Relaxed surfaces of K2ZnMg2O4 (C2/c)

Miller indices refer to the conventional cell with roughly a = 14.7 Å, b = 6.4 Å, c = 5.7 Å, beta = 102.7°. A slab's termination, or an adsorbate's site, needn't be the most stable one. Unless it was free, the lattice is the bulk crystal's, which may come from another functional.

A (110) slab (8 K, 8 Mg, 16 O and 4 Zn atoms), relaxed in r2SCAN:
36
Lattice="5.7003 0 0 -1.6698 7.9045 0 0 0 27.1208" pbc="T T F"
K 2.745 1.682 7.939
O 3.701 3.979 8.542
Mg -0.259 3.511 9.04
K -1.293 6.635 9.031
O 0.105 1.638 9.293
O 0.805 4.711 10.024
O 2.819 0.091 10.058
Mg 2.695 4.188 10.178
Zn 4.314 1.238 10.623
Zn 1.458 1.356 10.8
Mg 1.304 6.319 11.047
O 2.938 2.582 11.335
O 3.191 5.768 11.279
O -0.022 0.957 12.06
K -0.461 3.792 12.263
Mg 4.173 6.931 12.47
O 0.347 6.375 12.745
K 3.299 0.722 13.545
K 2.402 4.433 13.576
O 3.683 6.684 14.375
Mg -0.143 6.128 14.651
K 0.461 1.363 14.858
O 0.022 4.198 15.061
O 2.762 2.573 15.786
O 0.839 7.291 15.842
Mg 2.726 6.741 16.074
Zn 4.242 3.798 16.321
Zn 1.386 3.917 16.498
Mg 3.005 0.967 16.943
O 4.895 0.444 17.096
O 2.882 5.064 17.062
O -0.105 3.517 17.828
Mg 0.259 1.644 18.081
K -0.376 6.425 18.09
O 2 1.175 18.579
K 2.956 3.473 19.182

A (100) slab (16 K, 16 Mg, 32 O and 8 Zn atoms), relaxed in r2SCAN:
72
Lattice="5.7003 0 0 0 12.7668 0 0 0 30.0229" pbc="T T F"
Zn 1.362 3.258 8.379
Zn 4.212 9.509 8.379
O 2.41 1.881 8.706
O 0.188 4.527 8.697
O 3.038 8.24 8.697
O 5.26 10.886 8.706
K 5.225 0.778 9.091
K 2.375 11.988 9.091
K 3.41 5.59 9.372
K 0.56 7.177 9.372
Mg 2.836 2.339 10.62
Mg 0.07 3.991 10.636
Mg 2.92 8.775 10.636
Mg 5.686 10.428 10.62
O 4.753 2.43 11.119
O 1.903 10.336 11.119
O 1.954 3.944 11.223
O 4.804 8.823 11.223
O 5.336 5.619 11.61
O 2.486 7.148 11.61
O 2.52 0.749 11.673
O 5.371 12.017 11.673
Mg 4.393 0.797 12.208
Mg 1.521 5.598 12.209
Mg 4.371 7.169 12.209
Mg 1.542 11.97 12.208
K 1.24 2.381 13.405
K 4.06 3.975 13.362
K 1.209 8.792 13.362
K 4.09 10.385 13.405
O 1.725 5.264 14.142
O 4.576 7.502 14.142
O 4.581 1.136 14.152
O 1.731 11.63 14.152
Zn 3.095 0.127 15.011
Zn 0.245 6.261 15.011
Zn 3.095 6.505 15.011
Zn 0.245 12.639 15.011
O 1.609 1.136 15.871
O 4.464 5.264 15.881
O 1.614 7.502 15.881
O 4.459 11.63 15.871
K 4.95 2.381 16.618
K 2.1 10.385 16.618
K 2.13 3.975 16.661
K 4.98 8.792 16.661
Mg 1.797 0.797 17.815
Mg 4.669 5.598 17.814
Mg 1.819 7.169 17.814
Mg 4.647 11.97 17.815
O 3.669 0.749 18.35
O 0.854 5.619 18.413
O 3.704 7.148 18.413
O 0.819 12.017 18.35
O 4.236 3.944 18.8
O 1.386 8.823 18.8
O 1.437 2.43 18.904
O 4.287 10.336 18.904
Mg 3.354 2.339 19.403
Mg 0.42 3.991 19.387
Mg 3.27 8.775 19.387
Mg 0.504 10.428 19.403
K 2.78 5.59 20.651
K 5.63 7.177 20.651
K 0.965 0.778 20.932
K 3.815 11.988 20.932
O 3.78 1.881 21.317
O 0.302 4.527 21.326
O 3.152 8.24 21.326
O 0.93 10.886 21.317
Zn 4.828 3.258 21.644
Zn 1.978 9.509 21.644

A (20-1) slab (12 K, 12 Mg, 24 O and 6 Zn atoms), relaxed in r2SCAN:
54
Lattice="6.3834 0 0 -3.1917 8.2788 0 0 0 29.7412" pbc="T T F"
O 1.867 4.824 8.025
K -0.684 5.523 7.967
O -2.433 7.596 8.297
K 5.682 1.526 8.491
Mg 2.309 0.258 8.675
Mg 2.404 6.557 8.768
O 0.807 7.751 8.928
Zn 2.764 3.587 8.969
O 2.017 1.903 9.622
O 4.272 3.528 10.217
O 2.414 6.194 10.779
Mg 0.799 7.279 10.867
K 0.664 4.067 11.051
Zn 3.321 2.045 11.186
K 0.682 0.18 11.313
Mg 3.981 5.205 11.293
O -0.779 6.319 11.445
O 4.325 0.576 12.03
O 2.079 2.167 12.783
O 3.968 4.781 13.247
Mg -0.787 5.893 13.371
Zn 3.076 0.68 13.633
K -0.801 2.624 13.579
K 2.37 7.013 13.707
Mg 2.415 3.785 13.845
O 0.753 4.859 13.945
O -1.12 7.48 14.492
O 4.311 0.799 15.249
O 2.438 3.42 15.796
Mg 0.777 4.494 15.896
K 0.821 1.266 16.034
Zn 0.116 7.599 16.108
K 3.993 5.655 16.162
Mg 3.979 2.385 16.37
O -0.776 3.497 16.494
O 1.113 6.112 16.958
O -1.134 7.702 17.711
O 3.971 1.96 18.296
Mg -0.789 3.073 18.448
K 2.51 8.099 18.429
Zn -0.129 6.234 18.555
K 2.528 4.212 18.691
Mg 2.393 1 18.874
O 0.777 2.085 18.962
O -1.08 4.751 19.524
O 1.174 6.376 20.119
O 2.385 0.528 20.813
Zn 0.428 4.692 20.773
Mg 0.788 1.721 20.973
Mg 0.883 8.021 21.067
K -2.491 6.753 21.25
O 5.625 0.683 21.445
O 1.325 3.454 21.716
K 3.876 2.756 21.774

A (010) slab (16 K, 16 Mg, 32 O and 8 Zn atoms), relaxed in r2SCAN:
72
Lattice="5.7003 0 0 2.3607 14.4629 0 0 0 29.9306" pbc="T T F"
K 2.658 1.547 7.878
K 2.553 12.915 7.878
O 5.772 0.881 9.041
O 5.139 13.582 9.041
O 3.679 3.314 9.338
O 7.232 11.148 9.338
Mg 5.419 2.699 9.614
Mg 5.493 11.764 9.614
Zn 4.275 0 10.119
Zn 1.425 0 10.332
Mg 2.689 2.85 10.93
K 4.345 5.63 10.885
K 6.566 8.833 10.885
Mg 2.521 11.613 10.93
O 0.799 3.349 10.998
O 4.412 11.114 10.998
O 2.91 0.884 11.267
O 2.301 13.579 11.267
O 1.112 6.368 12.347
O 4.099 8.095 12.347
O 3.179 3.823 12.572
Mg 1.288 4.442 12.577
Mg 3.923 10.021 12.577
O 2.032 10.64 12.572
K 5.235 1.634 12.712
K 5.677 12.829 12.712
Zn 2.605 7.231 13.303
Zn 5.456 7.231 13.534
Mg 4.167 4.428 14.129
Mg 6.744 10.035 14.129
K 2.4 1.695 14.184
O 6.039 3.797 14.15
O 4.872 10.666 14.15
K 2.811 12.768 14.184
O 3.974 6.344 14.55
O 6.937 8.119 14.55
O 5.756 0.887 15.38
O 5.155 13.575 15.38
K 1.631 5.536 15.746
K 3.58 8.927 15.746
Mg 5.564 2.804 15.801
O 3.692 3.434 15.78
O 7.219 11.029 15.78
Mg 5.347 11.659 15.801
Zn 4.275 0 16.397
Zn 1.425 0 16.628
K 4.496 5.598 17.219
K 6.415 8.865 17.219
Mg 2.743 2.79 17.354
O 0.852 3.409 17.358
O 4.359 11.054 17.358
Mg 2.468 11.673 17.354
O 2.918 0.863 17.584
O 2.292 13.6 17.584
O 1.121 6.348 18.663
O 4.09 8.115 18.663
O 3.231 3.882 18.932
O 1.98 10.581 18.932
K 5.386 1.601 19.045
Mg 1.341 4.382 19.001
Mg 3.87 10.081 19.001
K 5.525 12.861 19.045
Zn 2.605 7.231 19.599
Zn 5.456 7.231 19.812
Mg 4.312 4.532 20.317
Mg 6.599 9.931 20.317
O 6.052 3.917 20.592
O 4.859 10.546 20.592
O 3.959 6.351 20.889
O 6.952 8.112 20.889
K 1.373 5.684 22.053
K 3.838 8.779 22.053
